Relaxed structures from a DFT study of a vacancy of Si in SiC (P63mc)

They can include metastable forms and reference structures, such as a clean host or a free molecule. Learned potentials proposed many of the starting structures, and made any amorphous part.

A periodic cell (C200Si199, charge -2, net moment 2 μB), relaxed in HSE06:
399
Lattice="15.3638 0 0 -7.6819 13.3055 0 0 0 20.1123" pbc="T T T"
Si 9.218 0.001 -0.002
Si 7.682 2.662 -0.001
Si 10.754 2.662 -0.001
Si -3.074 5.323 0
Si 6.146 5.323 0
Si 9.218 5.323 -0.001
Si -4.61 7.983 -0.001
Si -1.538 7.983 -0.001
Si 4.61 7.983 -0.001
Si 7.682 7.983 -0.001
Si -6.146 10.644 0
Si -3.074 10.644 -0.001
Si -0.001 10.644 -0.002
Si 3.073 10.644 -0.002
Si 6.146 10.644 -0.001
C -0.001 -0.001 1.881
C 3.073 -0.001 1.881
C 6.146 0 1.882
C 9.218 0 1.884
C 12.29 0 1.882
C -1.538 2.661 1.881
C 1.536 2.661 1.879
C 4.61 2.661 1.881
C 7.683 2.662 1.884
C 10.753 2.662 1.884
C -3.074 5.323 1.885
C -0.001 5.323 1.881
C 3.073 5.323 1.881
C 6.146 5.323 1.885
C 9.218 5.322 1.886
C -4.61 7.983 1.886
C -1.538 7.984 1.884
C 1.536 7.985 1.882
C 4.61 7.984 1.884
C 7.682 7.983 1.886
C -6.146 10.643 1.885
C -3.073 10.643 1.884
C 0 10.644 1.884
C 3.073 10.644 1.884
C 6.145 10.643 1.884
Si 0 1.775 2.511
Si 3.072 1.775 2.511
Si 6.146 1.774 2.513
Si 9.218 1.774 2.516
Si 12.29 1.774 2.513
Si -1.536 4.435 2.514
Si 1.536 4.435 2.511
Si 4.608 4.435 2.514
Si 7.681 4.435 2.517
Si 10.755 4.435 2.517
Si -3.073 7.096 2.517
Si 0 7.097 2.513
Si 3.072 7.097 2.513
Si 6.145 7.096 2.517
Si 9.218 7.096 2.517
Si -4.61 9.758 2.517
Si -1.537 9.757 2.516
Si 1.536 9.757 2.515
Si 4.609 9.757 2.516
Si 7.682 9.758 2.517
Si -6.146 12.419 2.514
Si -3.073 12.418 2.513
Si -0.001 12.419 2.515
Si 3.073 12.419 2.515
Si 6.145 12.418 2.513
C -0.001 1.774 4.396
C 3.073 1.774 4.396
C 6.148 1.773 4.4
C 9.218 1.774 4.406
C 12.288 1.773 4.4
C -1.537 4.435 4.402
C 1.536 4.436 4.396
C 4.609 4.435 4.402
C 7.681 4.435 4.407
C 10.755 4.435 4.407
C -3.073 7.096 4.407
C 0 7.099 4.4
C 3.072 7.099 4.4
C 6.145 7.096 4.407
C 9.218 7.096 4.407
C -4.61 9.758 4.407
C -1.537 9.757 4.406
C 1.536 9.758 4.405
C 4.609 9.757 4.406
C 7.682 9.758 4.407
C -6.146 12.419 4.402
C -3.071 12.417 4.4
C 0 12.418 4.405
C 3.072 12.418 4.405
C 6.143 12.417 4.4
Si 3.075 0.002 5.026
Si 6.145 0 5.029
Si 9.218 0 5.03
Si 12.291 0 5.029
Si 15.361 0.002 5.026
Si 1.536 2.661 5.027
Si 4.608 2.658 5.026
Si 7.68 2.66 5.031
Si 10.756 2.66 5.031
Si 13.827 2.658 5.026
Si -3.07 5.32 5.033
Si 0.003 5.324 5.026
Si 3.069 5.324 5.026
Si 6.142 5.32 5.033
Si 9.218 5.321 5.032
Si -4.609 7.984 5.032
Si -1.535 7.983 5.031
Si 1.536 7.983 5.029
Si 4.607 7.983 5.031
Si 7.681 7.984 5.032
Si -6.146 10.648 5.033
Si -3.073 10.646 5.031
Si 0 10.645 5.03
Si 3.072 10.645 5.03
Si 6.145 10.646 5.031
C 3.079 0.002 6.896
C 6.147 -0.001 6.912
C 9.218 0 6.913
C 12.289 -0.001 6.912
C 15.357 0.002 6.896
C 1.536 2.661 6.903
C 4.611 2.655 6.896
C 7.681 2.661 6.914
C 10.755 2.661 6.914
C 13.825 2.655 6.896
C -3.07 5.32 6.916
C 0.004 5.327 6.896
C 3.068 5.327 6.896
C 6.142 5.32 6.916
C 9.218 5.322 6.915
C -4.609 7.984 6.915
C -1.536 7.983 6.914
C 1.536 7.985 6.912
C 4.608 7.983 6.914
C 7.681 7.984 6.915
C -6.146 10.648 6.916
C -3.073 10.646 6.914
C 0 10.645 6.913
C 3.072 10.645 6.913
C 6.146 10.646 6.914
Si 1.536 0.89 7.547
Si 4.603 0.89 7.542
Si 7.68 0.887 7.545
Si 10.756 0.887 7.545
Si 13.833 0.89 7.542
Si 0.002 3.547 7.547
Si 3.07 3.547 7.547
Si 6.135 3.543 7.55
Si 9.218 3.546 7.545
Si 12.301 3.543 7.55
Si -1.527 6.203 7.55
Si 1.536 6.203 7.542
Si 4.599 6.203 7.55
Si 7.678 6.207 7.547
Si 10.758 6.207 7.547
Si -3.071 8.872 7.545
Si 0 8.869 7.545
Si 3.072 8.869 7.545
Si 6.143 8.872 7.545
Si 9.218 8.875 7.547
Si -1.538 11.533 7.545
Si 1.536 11.532 7.544
Si 4.61 11.533 7.545
Si -4.61 11.543 7.55
Si 7.682 11.543 7.55
C 1.536 0.723 9.358
C 4.615 0.884 9.431
C 7.684 0.885 9.435
C 10.752 0.885 9.435
C 13.821 0.884 9.431
C 6.155 3.541 9.438
C 9.218 3.547 9.435
C 12.281 3.541 9.438
C -0.142 3.63 9.358
C 3.214 3.63 9.358
C -1.535 6.222 9.438
C 1.536 6.216 9.431
C 4.607 6.222 9.438
C 7.68 6.208 9.436
C 10.756 6.208 9.436
C -3.072 8.871 9.435
C 0.001 8.873 9.435
C 3.071 8.873 9.435
C 6.144 8.871 9.435
C 9.218 8.872 9.436
C -4.598 11.527 9.438
C -1.534 11.531 9.435
C 1.536 11.532 9.435
C 4.606 11.531 9.435
C 7.67 11.527 9.438
Si 0.008 0.024 10.061
Si 3.064 0.024 10.061
Si 6.141 0.002 10.055
Si 9.218 0 10.056
Si 12.295 0.002 10.055
Si -1.512 2.657 10.061
Si 4.584 2.657 10.061
Si 7.681 2.66 10.057
Si 10.755 2.66 10.057
Si -3.063 5.317 10.054
Si 0.016 5.303 10.061
Si 3.056 5.303 10.061
Si 6.136 5.317 10.054
Si 9.218 5.321 10.055
Si -4.609 7.984 10.055
Si -1.536 7.984 10.057
Si 1.536 7.979 10.055
Si 4.608 7.984 10.057
Si 7.681 7.984 10.055
Si -3.072 10.645 10.057
Si -0.001 10.644 10.056
Si 3.073 10.644 10.056
Si 6.145 10.645 10.057
Si -6.146 10.656 10.054
C -0.002 0.003 11.947
C 3.074 0.003 11.947
C 6.145 0 11.943
C 9.218 -0.001 11.943
C 12.29 0 11.943
C -1.535 2.658 11.947
C 4.607 2.658 11.947
C 7.682 2.659 11.945
C 10.754 2.659 11.945
C -3.071 5.321 11.943
C 0.003 5.322 11.947
C 3.069 5.322 11.947
C 6.143 5.321 11.943
C 9.218 5.321 11.943
C -4.609 7.984 11.943
C -1.535 7.985 11.945
C 1.536 7.984 11.943
C 4.607 7.985 11.945
C 7.681 7.984 11.943
C -6.146 10.647 11.943
C -3.071 10.645 11.945
C 0 10.645 11.943
C 3.072 10.645 11.943
C 6.143 10.645 11.945
C 1.536 2.661 12.108
Si 0.044 1.8 12.562
Si 3.028 1.8 12.562
Si 6.134 1.778 12.568
Si 9.218 1.775 12.57
Si 12.302 1.778 12.568
Si -1.524 4.428 12.565
Si 1.536 4.384 12.562
Si 4.596 4.428 12.565
Si 7.678 4.434 12.567
Si 10.758 4.434 12.567
Si -3.07 7.094 12.567
Si 0.002 7.085 12.568
Si 3.07 7.085 12.568
Si 6.142 7.094 12.567
Si 9.218 7.096 12.567
Si -4.61 9.761 12.567
Si -1.537 9.757 12.57
Si 1.536 9.755 12.569
Si 4.609 9.757 12.57
Si 7.682 9.761 12.567
Si -6.146 12.433 12.565
Si -3.082 12.426 12.568
Si -0.003 12.42 12.569
Si 3.075 12.42 12.569
Si 6.154 12.426 12.568
C -0.026 1.759 14.483
C 3.098 1.759 14.483
C 6.15 1.774 14.464
C 9.218 1.774 14.465
C 12.286 1.774 14.464
C -1.534 4.434 14.466
C 4.606 4.434 14.466
C 7.681 4.435 14.463
C 10.755 4.435 14.463
C 1.536 4.465 14.483
C -3.073 7.096 14.463
C -0.002 7.101 14.464
C 3.074 7.101 14.464
C 6.145 7.096 14.463
C 9.218 7.096 14.462
C -4.61 9.758 14.463
C -1.537 9.758 14.465
C 1.536 9.758 14.464
C 4.609 9.758 14.465
C 7.682 9.758 14.463
C -6.146 12.421 14.466
C -3.07 12.415 14.464
C 0 12.418 14.464
C 3.072 12.418 14.464
C 6.142 12.415 14.464
Si 1.536 2.661 15.031
Si 3.077 0.005 15.085
Si 6.143 0.001 15.08
Si 9.218 0 15.081
Si 12.293 0.001 15.08
Si 15.359 0.005 15.085
Si 4.607 2.655 15.085
Si 7.68 2.66 15.08
Si 10.756 2.66 15.08
Si 13.829 2.654 15.085
Si -3.068 5.319 15.079
Si 0.007 5.324 15.085
Si 3.065 5.324 15.085
Si 6.14 5.319 15.079
Si 9.218 5.321 15.08
Si -4.609 7.984 15.08
Si -1.535 7.983 15.08
Si 1.536 7.981 15.08
Si 4.607 7.983 15.08
Si 7.681 7.984 15.08
Si -3.073 10.646 15.08
Si 0 10.645 15.081
Si 3.072 10.645 15.081
Si 6.145 10.646 15.08
Si -6.146 10.651 15.079
C 6.145 0 16.97
C 9.218 0 16.97
C 12.291 0 16.97
C 1.536 2.661 16.956
C 4.614 2.664 16.977
C 7.682 2.662 16.97
C 10.754 2.662 16.97
C 13.822 2.664 16.977
C -3.075 5.323 16.97
C -0.005 5.325 16.977
C 3.077 5.325 16.977
C 6.147 5.323 16.97
C 9.218 5.323 16.969
C -4.61 7.983 16.969
C -1.538 7.983 16.971
C 1.536 7.984 16.97
C 4.61 7.983 16.971
C 7.682 7.983 16.969
C -6.146 10.643 16.97
C -3.074 10.644 16.971
C 0 10.645 16.97
C 3.072 10.645 16.97
C 6.146 10.644 16.971
C -4.609 13.3 16.977
C 7.681 13.3 16.977
Si 1.536 0.892 17.59
Si 4.607 0.889 17.596
Si 7.681 0.888 17.596
Si 10.755 0.888 17.596
Si 13.829 0.888 17.596
Si 0.004 3.546 17.59
Si 3.068 3.546 17.59
Si 6.144 3.549 17.599
Si 9.218 3.548 17.596
Si 12.291 3.549 17.599
Si -1.537 6.208 17.599
Si 1.536 6.207 17.596
Si 4.609 6.208 17.599
Si 7.681 6.209 17.596
Si 10.755 6.209 17.596
Si -3.073 8.87 17.596
Si -0.001 8.869 17.596
Si 3.073 8.869 17.596
Si 6.145 8.87 17.596
Si 9.218 8.871 17.596
Si -4.611 11.532 17.599
Si -1.538 11.532 17.596
Si 1.536 11.532 17.597
Si 4.61 11.532 17.596
Si 7.683 11.532 17.599
C 1.536 0.887 19.487
C 4.609 0.887 19.49
C 7.682 0.888 19.49
C 10.754 0.888 19.49
C 13.826 0.887 19.49
C 0 3.548 19.487
C 3.072 3.548 19.487
C 6.147 3.55 19.492
C 9.218 3.549 19.49
C 12.289 3.55 19.492
C -1.539 6.21 19.492
C 1.536 6.21 19.49
C 4.611 6.21 19.492
C 7.682 6.21 19.49
C 10.754 6.21 19.49
C -3.074 8.87 19.49
C -0.001 8.87 19.49
C 3.073 8.87 19.49
C 6.146 8.87 19.49
C 9.218 8.87 19.49
C -4.61 11.529 19.492
C -1.537 11.531 19.49
C 1.536 11.532 19.49
C 4.609 11.531 19.49
C 7.682 11.529 19.492
Si 0.001 0 20.108
Si 3.071 0 20.108
Si 6.145 0 20.11
Si 12.291 0 20.11
Si -1.536 2.662 20.108
Si 1.536 2.661 20.107
Si 4.608 2.662 20.108
Si -0.001 5.321 20.108
Si 3.073 5.321 20.108
Si 1.536 7.983 20.11

A periodic cell (C200Si199), relaxed in DD-r2SCAN (15.1% exact exchange):
399
Lattice="15.3472 0 0 -7.6736 13.291 0 0 0 20.0951" pbc="T T T"
Si -0.001 0 -0.001
Si 6.135 0.002 0.002
Si 9.206 0.001 0
Si 12.276 0 -0.001
Si 7.672 2.659 0
Si 10.742 2.659 -0.002
Si -3.07 5.317 -0.002
Si 3.069 5.317 -0.001
Si 6.138 5.318 0
Si 9.207 5.317 -0.001
Si -4.605 7.975 -0.001
Si -1.536 7.975 -0.002
Si 1.534 7.976 -0.001
Si 4.603 7.976 0
Si 7.673 7.975 -0.001
Si -6.14 10.633 0
Si -3.071 10.634 0
Si -0.002 10.634 0
Si 3.068 10.634 0
Si 6.138 10.633 0
C 1.377 2.75 1.808
C 4.761 2.759 1.824
C -4.613 13.104 1.824
C 6.141 -0.001 1.887
C 9.208 0 1.885
C 12.275 -0.001 1.884
C 7.682 2.659 1.885
C 10.743 2.659 1.882
C 13.803 2.657 1.882
C -3.069 5.316 1.883
C -0.004 5.325 1.882
C 3.07 5.326 1.885
C 6.145 5.33 1.884
C 9.209 5.317 1.883
C -4.604 7.974 1.883
C -1.536 7.974 1.882
C 1.534 7.978 1.884
C 4.603 7.978 1.884
C 7.674 7.975 1.883
C -3.066 10.625 1.885
C 0 10.633 1.885
C 3.068 10.634 1.884
C 6.136 10.632 1.884
C 9.199 10.621 1.884
C 7.666 13.285 1.885
Si -0.007 1.755 2.519
Si 6.145 1.76 2.526
Si 9.212 1.771 2.514
Si 12.273 1.77 2.513
Si -1.534 4.43 2.511
Si 1.546 4.445 2.519
Si 7.673 4.432 2.512
Si 10.743 4.431 2.511
Si 4.599 4.453 2.524
Si -3.07 7.088 2.511
Si -0.001 7.093 2.513
Si 3.069 7.095 2.514
Si 6.14 7.096 2.513
Si 9.208 7.089 2.512
Si -4.606 9.746 2.512
Si -1.532 9.744 2.514
Si 1.534 9.748 2.513
Si 4.602 9.748 2.513
Si 7.668 9.742 2.513
Si -6.161 12.398 2.524
Si -3.056 12.405 2.526
Si 0.002 12.404 2.514
Si 3.068 12.404 2.513
Si 6.133 12.402 2.514
C -0.004 1.768 4.403
C 6.148 1.77 4.407
C 9.211 1.772 4.404
C 12.277 1.771 4.403
C -1.534 4.43 4.402
C 1.536 4.436 4.403
C 4.607 4.439 4.407
C 7.674 4.431 4.403
C 10.744 4.43 4.402
C -3.069 7.088 4.402
C 0 7.09 4.403
C 3.07 7.09 4.404
C 6.139 7.092 4.404
C 9.208 7.089 4.403
C -4.604 9.746 4.403
C -1.533 9.744 4.404
C 1.535 9.747 4.403
C 4.603 9.747 4.403
C 7.671 9.745 4.404
C -6.145 12.398 4.407
C -3.062 12.398 4.407
C 0.001 12.404 4.405
C 3.069 12.405 4.403
C 6.138 12.404 4.404
C 3.079 1.767 4.595
Si 9.209 0 5.025
Si 12.277 -0.001 5.025
Si 1.52 2.667 5.015
Si 4.626 2.669 5.019
Si 7.68 2.659 5.025
Si 10.744 2.658 5.024
Si 13.81 2.658 5.023
Si -3.069 5.316 5.023
Si -0.001 5.318 5.023
Si 3.071 5.318 5.028
Si 6.143 5.321 5.025
Si 9.209 5.317 5.024
Si -4.604 7.974 5.024
Si -1.534 7.974 5.024
Si 1.535 7.976 5.025
Si 4.604 7.976 5.025
Si 7.674 7.975 5.025
Si -3.067 10.627 5.025
Si 0.001 10.632 5.025
Si 3.069 10.633 5.024
Si 6.138 10.632 5.025
Si 9.206 10.628 5.025
Si -4.603 13.267 5.019
Si -1.532 13.29 5.03
Si 7.673 13.289 5.028
C -0.001 -0.001 6.91
C 6.14 -0.001 6.911
C 9.209 0 6.909
C 12.278 0 6.908
C -1.535 2.658 6.907
C 1.531 2.66 6.911
C 4.612 2.662 6.915
C 7.677 2.659 6.909
C 10.744 2.658 6.908
C -3.069 5.316 6.907
C 0 5.317 6.907
C 3.07 5.317 6.91
C 6.141 5.318 6.909
C 9.209 5.316 6.908
C -4.604 7.974 6.908
C -1.534 7.974 6.908
C 1.535 7.975 6.908
C 4.604 7.975 6.909
C 7.674 7.974 6.909
C -3.068 10.63 6.909
C 0 10.632 6.909
C 3.069 10.633 6.908
C 6.139 10.632 6.909
C 9.208 10.63 6.909
C -4.604 13.282 6.915
Si 1.536 0.885 7.534
Si 4.604 0.886 7.535
Si 7.675 0.887 7.538
Si 10.743 0.886 7.537
Si 13.812 0.886 7.537
Si -0.002 3.546 7.538
Si 3.071 3.544 7.534
Si 6.144 3.547 7.541
Si 9.21 3.545 7.537
Si 12.278 3.544 7.536
Si -1.534 6.202 7.536
Si 1.535 6.203 7.537
Si 4.605 6.203 7.537
Si 7.675 6.203 7.537
Si 10.744 6.202 7.536
Si -3.069 8.859 7.537
Si 0 8.86 7.537
Si 3.07 8.861 7.537
Si 6.139 8.86 7.537
Si 9.209 8.859 7.537
Si -4.604 11.513 7.541
Si -1.535 11.518 7.538
Si 1.535 11.519 7.537
Si 4.604 11.519 7.537
Si 7.674 11.518 7.537
C 1.535 0.886 9.425
C 4.604 0.886 9.426
C 7.674 0.886 9.427
C 10.743 0.886 9.427
C 13.812 0.886 9.426
C -0.001 3.545 9.427
C 3.07 3.544 9.425
C 6.141 3.546 9.43
C 9.209 3.545 9.427
C 12.278 3.544 9.426
C -1.535 6.202 9.426
C 1.535 6.203 9.426
C 4.605 6.203 9.427
C 7.674 6.203 9.427
C 10.743 6.202 9.426
C -3.069 8.86 9.427
C 0 8.861 9.427
C 3.07 8.861 9.427
C 6.139 8.861 9.427
C 9.209 8.86 9.427
C -4.604 11.516 9.43
C -1.535 11.518 9.427
C 1.535 11.519 9.427
C 4.604 11.519 9.427
C 7.674 11.518 9.427
Si 0 0 10.046
Si 3.07 -0.001 10.046
Si 6.139 0 10.047
Si 9.208 0 10.048
Si 12.278 0 10.047
Si -1.535 2.658 10.047
Si 1.535 2.658 10.046
Si 4.605 2.658 10.046
Si 7.675 2.659 10.049
Si 10.743 2.658 10.047
Si -3.069 5.316 10.047
Si 0 5.317 10.047
Si 3.07 5.316 10.046
Si 6.14 5.317 10.048
Si 9.209 5.317 10.048
Si -4.604 7.974 10.048
Si -1.535 7.974 10.047
Si 1.535 7.975 10.047
Si 4.604 7.975 10.047
Si 7.674 7.975 10.048
Si -6.139 10.632 10.048
Si -3.069 10.632 10.049
Si 0 10.633 10.048
Si 3.069 10.633 10.048
Si 6.139 10.633 10.047
C 0 0 11.93
C 3.069 0 11.93
C 6.139 0 11.931
C 9.208 0 11.931
C 12.277 0 11.931
C -1.535 2.658 11.931
C 1.534 2.658 11.93
C 4.604 2.659 11.93
C 7.674 2.658 11.932
C 10.743 2.658 11.931
C -3.07 5.317 11.931
C 0 5.317 11.931
C 3.069 5.317 11.93
C 6.139 5.317 11.932
C 9.208 5.317 11.931
C -4.604 7.975 11.931
C -1.535 7.975 11.931
C 1.535 7.975 11.931
C 4.604 7.975 11.931
C 7.673 7.975 11.931
C -6.139 10.632 11.932
C -3.069 10.632 11.932
C 0 10.633 11.931
C 3.069 10.633 11.932
C 6.138 10.633 11.931
Si 0 1.772 12.558
Si 3.069 1.772 12.558
Si 6.139 1.772 12.559
Si 9.208 1.772 12.56
Si 12.277 1.772 12.559
Si -1.535 4.431 12.559
Si 1.535 4.431 12.558
Si 4.604 4.431 12.559
Si 7.674 4.431 12.56
Si 10.743 4.43 12.56
Si -3.07 7.089 12.56
Si 0 7.089 12.559
Si 3.069 7.089 12.559
Si 6.139 7.089 12.56
Si 9.208 7.089 12.56
Si -4.604 9.747 12.56
Si -1.535 9.747 12.56
Si 1.534 9.747 12.56
Si 4.604 9.747 12.56
Si 7.673 9.747 12.56
Si -6.139 12.405 12.559
Si -3.07 12.405 12.559
Si 0 12.405 12.56
Si 3.069 12.405 12.56
Si 6.138 12.405 12.559
C -0.001 1.772 14.447
C 3.069 1.772 14.447
C 6.139 1.772 14.448
C 9.208 1.772 14.449
C 12.276 1.772 14.448
C -1.535 4.431 14.448
C 1.534 4.431 14.447
C 4.604 4.431 14.448
C 7.673 4.431 14.449
C 10.743 4.431 14.449
C -3.07 7.089 14.449
C 0 7.09 14.448
C 3.069 7.09 14.449
C 6.138 7.09 14.449
C 9.208 7.089 14.45
C -4.605 9.747 14.449
C -1.535 9.747 14.449
C 4.603 9.747 14.45
C 7.672 9.747 14.449
C -6.14 12.405 14.448
C -3.07 12.405 14.448
C -0.001 12.405 14.45
C 6.138 12.405 14.449
C 1.534 9.747 14.45
C 3.069 12.405 14.45
Si -0.001 0 15.068
Si 3.069 0 15.067
Si 6.138 0 15.07
Si 9.208 0 15.071
Si 12.277 0 15.07
Si 1.534 2.659 15.067
Si 4.604 2.659 15.067
Si 7.674 2.658 15.069
Si 10.742 2.658 15.07
Si 13.811 2.658 15.067
Si -3.07 5.317 15.07
Si -0.001 5.318 15.067
Si 3.069 5.318 15.068
Si 6.138 5.318 15.069
Si 9.208 5.317 15.07
Si -4.605 7.975 15.07
Si -1.535 7.975 15.07
Si 1.534 7.975 15.07
Si 4.603 7.975 15.07
Si 7.673 7.975 15.07
Si -6.14 10.633 15.069
Si -3.069 10.633 15.069
Si -0.001 10.633 15.071
Si 3.069 10.633 15.071
Si 6.138 10.633 15.071
C 1.533 2.659 16.95
C 3.068 0 16.951
C 6.138 0.001 16.954
C 9.207 0.001 16.955
C 12.276 0 16.955
C 15.345 0 16.952
C 4.604 2.659 16.951
C 7.674 2.658 16.952
C 10.742 2.658 16.954
C 13.81 2.658 16.95
C -3.07 5.317 16.954
C -0.001 5.319 16.95
C 3.069 5.318 16.952
C 6.138 5.319 16.952
C 9.208 5.317 16.954
C -4.605 7.975 16.954
C -1.535 7.976 16.954
C 1.534 7.976 16.955
C 4.603 7.975 16.955
C 7.673 7.975 16.954
C -3.069 10.633 16.952
C -0.001 10.634 16.955
C 3.068 10.633 16.955
C 6.138 10.633 16.955
C 9.206 10.632 16.952
Si 1.532 0.886 17.576
Si 4.603 0.887 17.579
Si 7.672 0.887 17.584
Si 10.742 0.887 17.583
Si 13.811 0.887 17.582
Si -0.004 3.547 17.573
Si 3.069 3.546 17.576
Si 6.14 3.546 17.577
Si 9.207 3.545 17.583
Si 12.277 3.545 17.582
Si -1.536 6.203 17.582
Si 1.534 6.203 17.582
Si 4.603 6.203 17.582
Si 7.673 6.203 17.583
Si 10.742 6.203 17.583
Si -3.07 8.861 17.583
Si -0.001 8.862 17.583
Si 3.069 8.861 17.583
Si 6.138 8.861 17.583
Si 9.207 8.861 17.583
Si -4.605 11.517 17.577
Si -1.536 11.52 17.584
Si 1.534 11.52 17.584
Si 4.603 11.519 17.583
Si 7.673 11.519 17.583
C 1.531 0.886 19.465
C 4.601 0.888 19.47
C 7.671 0.887 19.475
C 10.741 0.886 19.474
C 13.812 0.886 19.473
C -0.008 3.549 19.458
C 3.068 3.547 19.465
C 6.142 3.548 19.464
C 9.207 3.545 19.473
C 12.276 3.545 19.472
C -1.536 6.204 19.472
C 1.534 6.203 19.473
C 4.603 6.203 19.473
C 7.673 6.203 19.472
C 10.742 6.203 19.473
C -3.07 8.862 19.473
C -0.001 8.862 19.474
C 3.068 8.862 19.474
C 6.138 8.861 19.474
C 9.207 8.861 19.473
C -4.606 11.514 19.464
C -1.537 11.521 19.475
C 1.533 11.52 19.474
C 4.603 11.519 19.474
C 7.672 11.519 19.473
Si 3.065 0.008 20.079
Si -1.535 2.659 20.092
Si 1.537 2.657 20.069
Si 4.595 2.658 20.079
Si -0.001 5.317 20.092
